Relaxed structures: Fm-3m K2Te(110) on Pnma LaScO3(001)

1 cell of K2Te(110) on 1 of LaScO3(001), with [1-10] along [100]; the film is strained by +0.6% and −0.6% in the plane and +0.0% along its normal. The learned potential PET-MAD placed the film on the substrate, for up to three pairs of terminations. DFT then relaxed up to 6 Å on each side of the interface, with the rest of the substrate held and the rest of the film rigid, and the same atoms of each slab alone.

The interface (14 K, 14 La, 42 O, 14 Sc and 7 Te atoms), relaxed in r2SCAN+rVV10:
91
Lattice="5.7861 0 0 0 8.0829 0 0 0 51.2" pbc="T T F"
O 2.027 0.126 6.67
O 2.025 3.919 6.666
O 0.11 6.065 7.11
La 2.761 6.067 7.409
La 3.05 2.028 7.483
Sc 0.2 4.091 7.566
Sc 0.201 8.038 7.568
O 5.535 2.023 7.709
O 4.121 4.442 8.675
O 4.125 7.679 8.678
O 1.122 4.363 9.302
O 1.125 7.756 9.298
O 2.673 2.022 9.779
Sc 2.917 4.045 10.338
La 5.508 6.062 10.252
Sc 2.918 8.081 10.338
La 0.252 2.023 10.402
O 3.098 6.063 10.898
O 4.594 0.462 11.512
O 4.593 3.58 11.512
O 1.713 0.427 12.013
O 1.713 3.614 12.013
O 0.188 6.062 12.605
La 3.147 2.021 13.107
Sc 0 0 13.169
Sc 0 4.041 13.169
La 2.639 6.062 13.232
O 5.598 2.021 13.733
O 4.073 4.469 14.326
O 4.073 7.655 14.326
O 1.18 4.469 14.849
O 1.18 7.655 14.849
O 2.705 2.021 15.441
La 5.532 6.062 15.943
Sc 2.893 0 16.006
Sc 2.893 4.041 16.006
La 0.254 2.021 16.068
O 3.081 6.062 16.57
O 4.606 0.427 17.162
O 4.606 3.614 17.162
O 1.713 0.427 17.685
O 1.713 3.614 17.685
O 0.188 6.062 18.278
Sc 0 0 18.842
La 3.147 2.021 18.779
Sc 0 4.041 18.842
La 2.639 6.062 18.904
O 5.598 2.021 19.406
O 4.073 4.469 19.998
O 4.073 7.655 19.998
O 1.187 4.474 20.513
O 1.192 7.662 20.513
O 2.72 2.017 21.147
La 5.544 6.076 21.633
Sc 2.869 4.039 21.67
Sc 2.909 8.08 21.667
La 0.266 1.993 21.755
O 3.072 6.059 22.212
O 4.706 0.3 22.716
O 4.655 3.73 22.71
O 1.736 0.376 23.372
O 1.706 3.626 23.402
O 0.247 6.031 24.147
Sc 5.594 4.001 24.409
Sc 5.705 0.02 24.522
La 2.713 6.069 24.517
La 3.044 1.943 24.556
O 5.555 2.036 24.854
O 3.94 7.836 25.34
O 3.866 4.227 25.513
Te 1.494 8.062 27.415
K 4.635 2.057 27.481
K 4.466 6.12 27.498
K 1.658 1.997 30.297
Te 4.545 4.021 30.333
K 1.631 6.026 30.294
K 4.55 1.994 33.17
K 4.55 6.036 33.17
Te 1.657 8.057 33.17
K 1.657 1.994 36.045
Te 4.55 4.015 36.045
K 1.657 6.036 36.045
K 4.55 1.994 38.919
K 4.55 6.036 38.919
Te 1.657 8.057 38.919
K 1.654 2.011 41.748
K 1.654 6.022 41.746
Te 4.544 4.017 41.84
Te 1.651 8.058 44.519
K 4.544 1.83 44.577
K 4.545 6.203 44.577

The strained slab of Fm-3m K2Te(110) alone (14 K and 7 Te atoms), relaxed in r2SCAN+rVV10:
21
Lattice="5.7861 0 0 0 8.0829 0 0 0 30.24" pbc="T T F"
K 4.545 1.821 6.589
K 4.547 6.194 6.587
Te 1.652 8.048 6.647
Te 4.545 4.008 9.326
K 1.655 2.002 9.417
K 1.655 6.013 9.418
K 4.55 1.986 12.246
K 4.55 6.028 12.246
Te 1.657 8.049 12.246
K 1.657 1.986 15.12
Te 4.55 4.007 15.12
K 1.657 6.028 15.12
K 4.55 1.986 17.995
K 4.55 6.028 17.995
Te 1.657 8.049 17.995
K 1.654 2.002 20.823
K 1.654 6.014 20.822
Te 4.544 4.009 20.916
Te 1.651 8.05 23.594
K 4.544 1.822 23.652
K 4.545 6.195 23.653

The interface (14 K, 14 La, 42 O, 14 Sc and 7 Te atoms), relaxed in r2SCAN+rVV10:
91
Lattice="5.7861 0 0 0 8.0829 0 0 0 51.2" pbc="T T F"
O 3.635 0.083 6.527
O 1.977 3.937 6.595
O 0.246 6.12 7.037
La 2.69 6.165 7.438
La 3.037 2.162 7.486
Sc 0.191 4.121 7.512
Sc 5.449 8.001 7.485
O 5.593 2.027 7.767
O 4.074 4.418 8.561
O 4.284 7.495 8.97
O 1.315 7.734 9.011
O 1.11 4.314 9.269
O 2.726 2.021 9.797
Sc 2.928 4.052 10.334
La 5.61 6.052 10.272
La 0.249 2.026 10.35
Sc 2.899 8.072 10.355
O 3.047 6.041 10.917
O 4.588 0.496 11.544
O 4.627 3.619 11.464
O 1.713 0.427 12.007
O 1.713 3.614 12.007
O 0.188 6.062 12.6
La 3.147 2.021 13.102
Sc 0 0 13.164
Sc 0 4.041 13.164
La 2.639 6.062 13.226
O 5.598 2.021 13.728
O 4.073 4.469 14.32
O 4.073 7.655 14.32
O 1.18 4.469 14.843
O 1.18 7.655 14.843
O 2.705 2.021 15.436
La 5.532 6.062 15.938
Sc 2.893 0 16
Sc 2.893 4.041 16
La 0.254 2.021 16.062
O 3.081 6.062 16.564
O 4.606 0.427 17.157
O 4.606 3.614 17.157
O 1.713 0.427 17.68
O 1.713 3.614 17.68
O 0.188 6.062 18.272
Sc 0 0 18.836
La 3.147 2.021 18.774
Sc 0 4.041 18.836
La 2.639 6.062 18.898
O 5.598 2.021 19.4
O 4.073 4.469 19.993
O 4.073 7.655 19.993
O 1.151 4.441 20.547
O 1.196 7.6 20.462
O 2.791 2.046 21.122
Sc 2.885 0.001 21.627
La 0.166 2.075 21.726
Sc 2.876 4.042 21.66
La 5.544 6.066 21.695
O 3.031 6.065 22.202
O 4.64 3.73 22.818
O 4.51 0.365 22.962
O 1.506 0.6 23.029
O 1.679 3.684 23.431
O 0.14 6.098 24.153
La 3.131 1.929 24.395
Sc 0.355 0.092 24.517
La 2.675 5.841 24.522
Sc 5.641 3.977 24.639
O 5.497 1.919 25.08
O 3.824 4.126 25.43
O 2.243 8.028 25.476
Te 0.999 4.934 27.553
K 3.734 7.081 27.63
K 3.984 3.083 27.763
K 1.016 2.876 30.434
K 0.972 6.93 30.424
Te 3.891 0.875 30.486
K 3.89 2.892 33.313
Te 0.997 4.912 33.313
K 3.89 6.933 33.313
Te 3.89 0.871 36.187
K 0.997 2.892 36.187
K 0.997 6.933 36.187
K 3.89 2.892 39.062
Te 0.997 4.912 39.062
K 3.89 6.933 39.062
K 0.994 2.878 41.889
K 0.995 6.949 41.89
Te 3.884 0.873 41.983
K 3.886 3.059 44.72
Te 0.991 4.914 44.661
K 3.884 6.769 44.719
